Relaxed structures from a DFT study of the etch step (*CH2)2(*O)SiF + HF(g) + HF(g) → (*CH2)(*O)SiF2 + *CH3 + HF(g) (HF breaking the Si-C back bond, with a second HF as the proton's relay; CH2 in place of two of the site's O neighbours) on α-cristobalite SiO2(101) with 4.9 single silanols per nm²

They can include metastable forms and reference structures, such as a clean host or a free molecule. Learned potentials proposed many of the starting structures, and made any amorphous part.

A slab (C2F3H21O61Si32), relaxed in r2SCAN+rVV10 with the first 40 atoms held:
119
Lattice="12.8567 0 0 -2.0524 12.6918 0 0 0 25" pbc="T T F"
H 7.08 2.814 6
H 3.353 5.987 6
H -0.375 9.16 6
H 8.755 12.333 6
H 1.73 0.184 6.474
H 10.859 3.357 6.474
H 7.132 6.53 6.474
H 3.405 9.703 6.474
O 5.86 1.102 7.332
O 2.133 4.275 7.332
O 11.262 7.448 7.332
O 7.535 10.621 7.332
Si 6.589 2.542 7.355
Si 2.862 5.715 7.355
Si -0.866 8.888 7.355
Si 8.264 12.061 7.355
Si 2.254 0.295 7.843
O 9.267 0.518 7.774
Si 11.383 3.467 7.843
O 5.539 3.691 7.774
Si 7.656 6.64 7.843
O 1.812 6.864 7.774
Si 3.929 9.813 7.843
O 10.941 10.037 7.774
O 0 2.816 7.898
O 9.129 5.989 7.898
O 5.402 9.162 7.898
O 1.675 12.335 7.898
Si 5.232 0.017 8.345
O 2.383 1.84 8.29
Si 1.505 3.19 8.345
O 11.512 5.013 8.29
Si 10.634 6.363 8.345
O 7.785 8.186 8.29
Si 6.907 9.536 8.345
O 4.058 11.358 8.29
O 7.806 2.577 8.414
O 4.078 5.75 8.414
O 0.351 8.923 8.414
O 9.481 12.096 8.414
Si 5.374 4.891 8.85
Si 1.652 8.067 8.847
Si 10.778 11.237 8.844
Si 9.102 1.714 8.866
O 10.409 2.668 8.867
O 6.681 5.841 8.866
O 2.954 9.024 8.863
O -0.777 12.194 8.866
O 5.258 0.638 9.834
O 1.524 3.92 9.785
O 10.684 6.987 9.831
O 6.927 10.156 9.834
O 5.15 4.296 10.336
O 1.468 7.497 10.342
O 10.563 10.643 10.329
O 8.915 1.151 10.381
Si 4.548 0.437 11.273
O 0.336 2.18 11.252
Si 0.942 3.683 11.261
O 9.219 5.352 11.261
Si 10.04 6.748 11.287
O 5.607 8.412 11.293
Si 6.306 9.869 11.293
O 1.705 11.706 11.256
O 3.467 1.646 11.489
O 9.041 7.973 11.611
O -0.157 4.784 11.67
O 5.244 11.032 11.652
Si -1.737 10.81 11.835
O 11.064 0.814 11.902
Si 9.524 1.338 11.884
Si 5.694 4.444 11.853
Si 1.996 7.696 11.86
O 7.172 3.796 11.973
O 3.457 7.047 12.043
O -0.288 10.126 11.996
O -1.518 12.38 12.189
Si 12.593 1.079 12.252
O 9.58 2.921 12.267
O 2.144 3.786 12.335
Si 8.683 4.266 12.332
O 5.814 5.986 12.288
O 2.13 9.263 12.254
Si 1.225 10.594 12.324
H 6.266 1.572 12.447
O 11.186 6.749 12.423
Si 4.996 7.379 12.392
O 7.49 9.946 12.397
C 5.786 0.601 12.612
Si 3.334 2.753 12.667
O 4.702 3.602 12.828
Si -0.318 5.942 12.815
O 0.941 6.951 12.819
Si 8.81 9.084 12.765
O 10.068 10.107 12.84
Si 5.1 12.097 12.876
C 8.697 0.344 13.202
H 5.281 0.68 13.581
H 7.402 12.338 13.573
O -0.094 1.66 13.803
O 8.795 4.993 13.781
O 1.355 11.31 13.79
O 5.088 7.996 13.882
H 8.463 1.026 14.03
O 2.836 1.996 14.039
H 0.831 1.821 14.077
H 3.148 1.096 14.187
H 5.954 8.217 14.24
O 8.505 8.374 14.191
F 4.74 11.243 14.181
O -0.383 5.342 14.303
H 8.844 7.483 14.326
H 8.64 4.417 14.546
H 1.709 10.778 14.507
H 11.846 2.389 14.574
H 11.825 4.674 14.551
F 11.233 2.966 15.126
H 9.717 2.81 15.41
F 8.776 2.889 15.518

A slab (C2F3H21O61Si32), relaxed in r2SCAN+rVV10 with the first 40 atoms held:
119
Lattice="12.8567 0 0 -2.0524 12.6918 0 0 0 25" pbc="T T F"
H 7.08 2.814 6
H 3.353 5.987 6
H -0.375 9.16 6
H 8.755 12.333 6
H 1.73 0.184 6.474
H 10.859 3.357 6.474
H 7.132 6.53 6.474
H 3.405 9.703 6.474
O 5.86 1.102 7.332
O 2.133 4.275 7.332
O 11.262 7.448 7.332
O 7.535 10.621 7.332
Si 6.589 2.542 7.355
Si 2.862 5.715 7.355
Si -0.866 8.888 7.355
Si 8.264 12.061 7.355
Si 2.254 0.295 7.843
O 9.267 0.518 7.774
Si 11.383 3.467 7.843
O 5.539 3.691 7.774
Si 7.656 6.64 7.843
O 1.812 6.864 7.774
Si 3.929 9.813 7.843
O 10.941 10.037 7.774
O 0 2.816 7.898
O 9.129 5.989 7.898
O 5.402 9.162 7.898
O 1.675 12.335 7.898
Si 5.232 0.017 8.345
O 2.383 1.84 8.29
Si 1.505 3.19 8.345
O 11.512 5.013 8.29
Si 10.634 6.363 8.345
O 7.785 8.186 8.29
Si 6.907 9.536 8.345
O 4.058 11.358 8.29
O 7.806 2.577 8.414
O 4.078 5.75 8.414
O 0.351 8.923 8.414
O 9.481 12.096 8.414
Si 5.374 4.892 8.844
Si 9.094 1.715 8.864
O 10.41 2.662 8.868
O 6.681 5.843 8.864
Si 1.65 8.064 8.851
O 2.953 9.02 8.865
Si 10.779 11.241 8.855
O -0.774 12.194 8.865
O 5.226 0.641 9.834
O 1.625 3.879 9.794
O 10.696 6.978 9.837
O 6.928 10.155 9.834
O 5.154 4.299 10.327
O 1.449 7.487 10.346
O 8.833 1.176 10.375
O 10.579 10.708 10.37
O 0.34 2.148 11.223
Si 1.004 3.625 11.243
O 9.232 5.294 11.207
Si 4.55 0.429 11.291
Si 10.039 6.695 11.28
O 5.542 8.421 11.25
Si 6.285 9.856 11.282
O 1.752 11.673 11.292
O -0.098 4.762 11.536
O 3.449 1.612 11.557
O 9.041 7.913 11.624
O 11.021 0.789 11.718
O 5.244 11.033 11.652
Si 5.698 4.468 11.838
Si 9.494 1.318 11.858
Si 1.962 7.659 11.873
Si 11.077 10.857 11.903
O 7.172 3.815 11.965
O 3.431 7.023 12.052
O -0.314 10.219 12.086
Si 12.493 1.124 12.236
H 6.344 1.578 12.295
O 9.561 2.888 12.31
Si 8.687 4.251 12.323
O 5.826 6.017 12.255
O 2.069 9.219 12.282
O 2.114 3.695 12.409
O 11.179 6.651 12.434
Si 4.971 7.385 12.368
O 7.463 9.877 12.394
Si 1.228 10.593 12.381
O -1.642 12.414 12.368
C 5.837 0.646 12.572
Si 3.378 2.728 12.743
Si -0.317 5.829 12.737
O 4.699 3.657 12.811
O 0.92 6.863 12.825
Si 8.789 9.029 12.769
O 10.028 10.071 12.85
Si 5.098 12.106 12.868
C 8.73 0.294 13.197
H 5.366 0.84 13.542
H 7.438 12.263 13.507
O 12.463 1.853 13.731
O 8.78 5.023 13.748
H -0.189 2.804 13.785
O 5.074 8.018 13.851
O 1.381 11.256 13.864
H 8.558 0.953 14.055
O -0.432 4.911 14.077
H 2.904 1.113 14.227
O 3.193 2.03 14.192
H 8.699 7.36 14.245
H 5.944 8.204 14.219
O 8.499 8.303 14.191
F 4.657 11.265 14.161
H 2.147 10.99 14.381
H 9.192 4.592 14.513
H 11.743 5.045 14.745
H 11.481 1.683 14.782
F 10.791 1.714 15.496
H 10.478 3.133 15.726
F 10.296 4.083 15.775

A slab (C2F3H21O61Si32), relaxed in r2SCAN+rVV10 with the first 40 atoms held:
119
Lattice="12.8567 0 0 -2.0524 12.6918 0 0 0 25" pbc="T T F"
H 7.08 2.814 6
H 3.353 5.987 6
H -0.375 9.16 6
H 8.755 12.333 6
H 1.73 0.184 6.474
H 10.859 3.357 6.474
H 7.132 6.53 6.474
H 3.405 9.703 6.474
O 5.86 1.102 7.332
O 2.133 4.275 7.332
O 11.262 7.448 7.332
O 7.535 10.621 7.332
Si 6.589 2.542 7.355
Si 2.862 5.715 7.355
Si -0.866 8.888 7.355
Si 8.264 12.061 7.355
Si 2.254 0.295 7.843
O 9.267 0.518 7.774
Si 11.383 3.467 7.843
O 5.539 3.691 7.774
Si 7.656 6.64 7.843
O 1.812 6.864 7.774
Si 3.929 9.813 7.843
O 10.941 10.037 7.774
O 0 2.816 7.898
O 9.129 5.989 7.898
O 5.402 9.162 7.898
O 1.675 12.335 7.898
Si 5.232 0.017 8.345
O 2.383 1.84 8.29
Si 1.505 3.19 8.345
O 11.512 5.013 8.29
Si 10.634 6.363 8.345
O 7.785 8.186 8.29
Si 6.907 9.536 8.345
O 4.058 11.358 8.29
O 7.806 2.577 8.414
O 4.078 5.75 8.414
O 0.351 8.923 8.414
O 9.481 12.096 8.414
Si 5.374 4.891 8.848
Si 1.652 8.067 8.845
Si 10.779 11.237 8.846
Si 9.101 1.714 8.868
O 10.409 2.667 8.866
O 6.68 5.843 8.865
O 2.953 9.023 8.864
O -0.777 12.195 8.865
O 5.246 0.647 9.83
O 1.537 3.912 9.788
O 10.685 6.991 9.829
O 6.925 10.158 9.833
O 5.151 4.298 10.335
O 1.467 7.496 10.342
O 10.577 10.642 10.333
O 8.906 1.157 10.384
O 9.204 5.355 11.24
Si 4.533 0.451 11.268
O 0.318 2.192 11.257
Si 0.937 3.687 11.257
Si 10.025 6.749 11.277
O 5.587 8.428 11.291
Si 6.3 9.88 11.293
O 1.7 11.715 11.253
O 3.449 1.657 11.493
O -0.15 4.814 11.63
O 9.034 7.98 11.599
O 5.243 11.048 11.65
Si -1.743 10.824 11.846
O 11.049 0.809 11.899
Si 9.515 1.346 11.89
Si 5.697 4.453 11.85
Si 1.997 7.705 11.856
O 7.171 3.806 11.976
O -0.289 10.152 12.038
O 3.452 7.05 12.057
O 2.134 9.273 12.238
O -1.532 12.395 12.191
Si 12.574 1.093 12.261
O 9.576 2.928 12.268
Si 8.685 4.278 12.335
O 5.815 5.999 12.277
Si 1.232 10.607 12.334
H 6.291 1.587 12.355
O 2.124 3.794 12.35
O 11.173 6.748 12.417
Si 4.995 7.388 12.391
O 7.482 9.945 12.4
C 5.792 0.638 12.583
Si 3.328 2.766 12.67
O 4.692 3.622 12.822
Si -0.327 5.953 12.782
O 0.939 6.962 12.824
Si 8.803 9.083 12.762
O 10.058 10.111 12.84
Si 5.087 12.119 12.867
C 8.681 0.359 13.214
H 5.32 0.782 13.56
H 7.388 12.365 13.601
O -0.141 1.684 13.801
O 8.801 5.021 13.768
O 1.388 11.291 13.812
O 5.094 8 13.883
H 8.441 1.05 14.032
H 0.767 1.875 14.095
O 2.854 2.023 14.055
H 3.147 1.117 14.202
O -0.499 5.269 14.24
H 5.966 8.195 14.243
O 8.503 8.355 14.18
F 4.67 11.268 14.162
H 8.815 7.449 14.289
H 2.034 10.889 14.4
H 8.871 4.435 14.542
H 11.679 1.692 14.844
H 0.219 5.382 14.864
F 10.983 1.634 15.533
H 9.762 2.533 15.548
F 8.941 3.023 15.562

A slab (C2F3H21O61Si32), relaxed in r2SCAN+rVV10 with the first 40 atoms held:
119
Lattice="12.8567 0 0 -2.0524 12.6918 0 0 0 25" pbc="T T F"
H 7.08 2.814 6
H 3.353 5.987 6
H -0.375 9.16 6
H 8.755 12.333 6
H 1.73 0.184 6.474
H 10.859 3.357 6.474
H 7.132 6.53 6.474
H 3.405 9.703 6.474
O 5.86 1.102 7.332
O 2.133 4.275 7.332
O 11.262 7.448 7.332
O 7.535 10.621 7.332
Si 6.589 2.542 7.355
Si 2.862 5.715 7.355
Si -0.866 8.888 7.355
Si 8.264 12.061 7.355
Si 2.254 0.295 7.843
O 9.267 0.518 7.774
Si 11.383 3.467 7.843
O 5.539 3.691 7.774
Si 7.656 6.64 7.843
O 1.812 6.864 7.774
Si 3.929 9.813 7.843
O 10.941 10.037 7.774
O 0 2.816 7.898
O 9.129 5.989 7.898
O 5.402 9.162 7.898
O 1.675 12.335 7.898
Si 5.232 0.017 8.345
O 2.383 1.84 8.29
Si 1.505 3.19 8.345
O 11.512 5.013 8.29
Si 10.634 6.363 8.345
O 7.785 8.186 8.29
Si 6.907 9.536 8.345
O 4.058 11.358 8.29
O 7.806 2.577 8.414
O 4.078 5.75 8.414
O 0.351 8.923 8.414
O 9.481 12.096 8.414
Si 10.778 11.24 8.843
Si 9.101 1.712 8.862
O 10.406 2.668 8.866
Si 5.377 4.893 8.851
O 6.68 5.848 8.864
Si 1.648 8.065 8.85
O 2.954 9.019 8.865
O -0.773 12.191 8.864
O 5.244 0.623 9.845
O 1.574 3.907 9.786
O 10.648 7.005 9.825
O 6.934 10.154 9.835
O 5.198 4.31 10.349
O 1.435 7.498 10.346
O 10.557 10.667 10.334
O 8.903 1.122 10.365
O 0.322 2.128 11.159
Si 0.947 3.616 11.234
Si 4.542 0.412 11.29
O 9.225 5.353 11.273
Si 10.019 6.764 11.289
O 5.541 8.432 11.264
Si 6.308 9.855 11.285
O 1.745 11.657 11.292
O 3.467 1.619 11.534
O -0.153 4.735 11.598
O 9.021 7.976 11.659
O 5.251 11.031 11.651
O 11.08 0.761 11.843
Si 9.563 1.323 11.846
Si -1.737 10.833 11.837
Si 5.718 4.467 11.874
Si 1.96 7.649 11.869
O 3.435 7.011 12.01
O -0.299 10.116 11.974
O 7.193 3.833 12.06
O 9.623 2.909 12.18
O -1.493 12.389 12.23
Si 12.595 1.092 12.253
O 5.813 6.014 12.313
O 2.099 9.206 12.307
O 2.099 3.696 12.365
Si 8.732 4.247 12.353
O 11.207 6.759 12.382
Si 4.964 7.383 12.365
O 7.464 9.911 12.41
Si 1.209 10.554 12.357
C 5.774 0.573 12.645
H 6.211 1.574 12.554
Si 3.354 2.738 12.711
Si -0.354 5.869 12.747
O 4.699 3.631 12.818
O 0.938 6.841 12.826
Si 8.82 9.107 12.807
O 10.061 10.142 12.837
Si 5.13 12.122 12.839
C 8.716 0.361 13.191
H 5.22 0.579 13.59
H 7.422 12.367 13.581
O -0.157 1.775 13.733
O 8.841 4.828 13.861
O 5.177 7.976 13.862
O 1.359 11.144 13.867
H 8.481 1.066 13.998
H 0.717 1.746 14.144
O 2.994 1.996 14.113
H 4.795 8.83 14.082
H 0.865 11.941 14.082
H 9.719 5.033 14.203
O -0.694 5.151 14.165
F 4.793 11.195 14.165
H -0.384 4.248 14.287
O 8.703 8.488 14.292
H 7.941 7.936 14.489
H 3.65 1.95 14.829
H 3.899 11.553 15.452
F 4.918 1.595 15.949
H 5.132 0.683 16.116
F 3.465 11.875 16.229

A slab (C2F2H20O61Si32), relaxed in r2SCAN+rVV10 with the first 40 atoms held:
117
Lattice="12.8567 0 0 -2.0524 12.6918 0 0 0 25" pbc="T T F"
H 7.08 2.814 6
H 3.353 5.987 6
H -0.375 9.16 6
H 8.755 12.333 6
H 1.73 0.184 6.474
H 10.859 3.357 6.474
H 7.132 6.53 6.474
H 3.405 9.703 6.474
O 5.86 1.102 7.332
O 2.133 4.275 7.332
O 11.262 7.448 7.332
O 7.535 10.621 7.332
Si 6.589 2.542 7.355
Si 2.862 5.715 7.355
Si -0.866 8.888 7.355
Si 8.264 12.061 7.355
Si 2.254 0.295 7.843
O 9.267 0.518 7.774
Si 11.383 3.467 7.843
O 5.539 3.691 7.774
Si 7.656 6.64 7.843
O 1.812 6.864 7.774
Si 3.929 9.813 7.843
O 10.941 10.037 7.774
O 0 2.816 7.898
O 9.129 5.989 7.898
O 5.402 9.162 7.898
O 1.675 12.335 7.898
Si 5.232 0.017 8.345
O 2.383 1.84 8.29
Si 1.505 3.19 8.345
O 11.512 5.013 8.29
Si 10.634 6.363 8.345
O 7.785 8.186 8.29
Si 6.907 9.536 8.345
O 4.058 11.358 8.29
O 7.806 2.577 8.414
O 4.078 5.75 8.414
O 0.351 8.923 8.414
O 9.481 12.096 8.414
O 10.41 2.656 8.849
Si 10.772 11.242 8.847
Si 9.098 1.711 8.866
Si 5.376 4.889 8.855
O 6.679 5.843 8.86
Si 1.649 8.061 8.856
O 2.954 9.018 8.868
O -0.77 12.181 8.865
O 1.633 3.952 9.76
O 10.716 7.033 9.807
O 6.866 10.151 9.842
O 5.264 0.577 9.863
O 10.476 10.727 10.347
O 8.909 1.174 10.395
O 5.203 4.29 10.352
O 1.457 7.48 10.355
O 0.477 2.14 11.119
Si 1.056 3.639 11.217
O 8.984 5.678 11.227
O 5.726 8.226 11.24
Si 4.586 0.302 11.307
Si 10.034 6.9 11.251
Si 6.285 9.744 11.287
O 1.746 11.571 11.274
O 3.513 1.498 11.572
O -0.092 4.704 11.59
O 9.22 8.237 11.588
O 9.833 3.276 11.686
O 5.072 10.723 11.742
O 11.134 0.933 11.755
Si 9.681 1.652 11.762
Si 11.05 10.917 11.842
Si 5.749 4.375 11.877
Si 1.941 7.638 11.894
O -0.41 10.121 11.906
O 7.268 3.829 12.007
O 3.448 7.094 12.069
H 6.678 0.995 12.223
Si 12.646 1.176 12.214
Si 8.777 4.395 12.187
O -1.489 12.456 12.219
O 2.239 3.719 12.322
Si 1.08 10.545 12.341
O 5.745 5.89 12.411
O 11.186 6.696 12.371
Si 5.01 7.323 12.396
O 1.929 9.18 12.358
O 7.439 9.961 12.393
C 5.892 0.353 12.633
Si 3.399 2.654 12.7
Si -0.359 5.821 12.729
O 4.804 3.446 12.816
O 0.933 6.784 12.836
Si 8.817 9.234 12.789
O 9.999 10.328 12.923
Si 4.581 11.442 13.094
C 9.026 1.301 13.438
H 5.519 0.855 13.531
H 9.108 0.257 13.712
H 8.035 1.676 13.68
O -0.129 1.904 13.679
O 9.027 4.786 13.745
O 5.159 8.061 13.829
O 0.989 11.305 13.791
F 3.516 10.576 13.892
H 9.951 4.836 14.028
H 3.037 0.983 14.135
H 9.734 1.845 14.074
H 0.742 1.866 14.101
O 2.943 1.944 14.102
O -0.741 5.075 14.128
H -0.428 4.166 14.221
H 6.043 8.137 14.206
O 8.494 8.453 14.175
F 5.737 11.484 14.171
H 1.638 11 14.431
H 9.082 7.756 14.474

A slab (C2F2H20O61Si32), relaxed in r2SCAN+rVV10 with the first 40 atoms held:
117
Lattice="12.8567 0 0 -2.0524 12.6918 0 0 0 25" pbc="T T F"
H 7.08 2.814 6
H 3.353 5.987 6
H -0.375 9.16 6
H 8.755 12.333 6
H 1.73 0.184 6.474
H 10.859 3.357 6.474
H 7.132 6.53 6.474
H 3.405 9.703 6.474
O 5.86 1.102 7.332
O 2.133 4.275 7.332
O 11.262 7.448 7.332
O 7.535 10.621 7.332
Si 6.589 2.542 7.355
Si 2.862 5.715 7.355
Si -0.866 8.888 7.355
Si 8.264 12.061 7.355
Si 2.254 0.295 7.843
O 9.267 0.518 7.774
Si 11.383 3.467 7.843
O 5.539 3.691 7.774
Si 7.656 6.64 7.843
O 1.812 6.864 7.774
Si 3.929 9.813 7.843
O 10.941 10.037 7.774
O 0 2.816 7.898
O 9.129 5.989 7.898
O 5.402 9.162 7.898
O 1.675 12.335 7.898
Si 5.232 0.017 8.345
O 2.383 1.84 8.29
Si 1.505 3.19 8.345
O 11.512 5.013 8.29
Si 10.634 6.363 8.345
O 7.785 8.186 8.29
Si 6.907 9.536 8.345
O 4.058 11.358 8.29
O 7.806 2.577 8.414
O 4.078 5.75 8.414
O 0.351 8.923 8.414
O 9.481 12.096 8.414
O 10.41 2.655 8.848
Si 10.772 11.242 8.846
Si 9.098 1.71 8.866
Si 5.376 4.889 8.855
O 6.679 5.843 8.86
Si 1.649 8.061 8.856
O 2.954 9.018 8.868
O -0.77 12.181 8.865
O 1.636 3.953 9.759
O 10.712 7.033 9.808
O 6.866 10.149 9.843
O 5.267 0.577 9.863
O 10.476 10.726 10.346
O 8.911 1.171 10.394
O 5.202 4.29 10.352
O 1.454 7.48 10.355
O 0.471 2.144 11.114
Si 1.056 3.64 11.215
O 8.985 5.68 11.236
O 5.732 8.221 11.242
Si 4.587 0.299 11.305
Si 10.036 6.902 11.256
Si 6.286 9.741 11.289
O 1.746 11.569 11.265
O 3.512 1.495 11.569
O -0.089 4.707 11.587
O 9.225 8.239 11.598
O 9.834 3.275 11.68
O 5.071 10.716 11.744
O 11.134 0.93 11.76
Si 9.681 1.651 11.761
Si 11.053 10.92 11.839
Si 5.749 4.371 11.876
Si 1.942 7.638 11.893
O -0.41 10.12 11.906
O 7.268 3.826 12.002
O 3.449 7.094 12.062
H 6.675 0.991 12.232
Si 12.648 1.177 12.211
Si 8.777 4.391 12.188
O -1.482 12.46 12.21
O 2.238 3.715 12.321
Si 1.081 10.545 12.336
O 5.743 5.885 12.414
O 11.191 6.698 12.372
Si 5.01 7.319 12.395
O 1.93 9.18 12.357
O 7.439 9.96 12.395
C 5.888 0.346 12.635
Si 3.399 2.649 12.698
Si -0.355 5.821 12.729
O 4.804 3.44 12.813
O 0.937 6.784 12.838
Si 8.821 9.243 12.794
O 10.001 10.34 12.922
Si 4.58 11.435 13.096
C 9.021 1.305 13.436
H 5.51 0.843 13.534
H 9.094 0.26 13.711
H 8.034 1.689 13.677
O -0.122 1.904 13.677
O 9.022 4.767 13.748
O 5.153 8.057 13.829
O 0.996 11.31 13.785
F 3.519 10.568 13.897
H 9.945 4.834 14.032
H 3.036 0.977 14.131
H 9.734 1.842 14.072
H 0.753 1.869 14.092
O 2.94 1.939 14.099
O -0.735 5.074 14.128
H -0.427 4.163 14.218
H 6.033 8.128 14.215
O 8.502 8.476 14.188
F 5.737 11.482 14.171
H 1.64 10.998 14.427
H 9.127 7.835 14.532
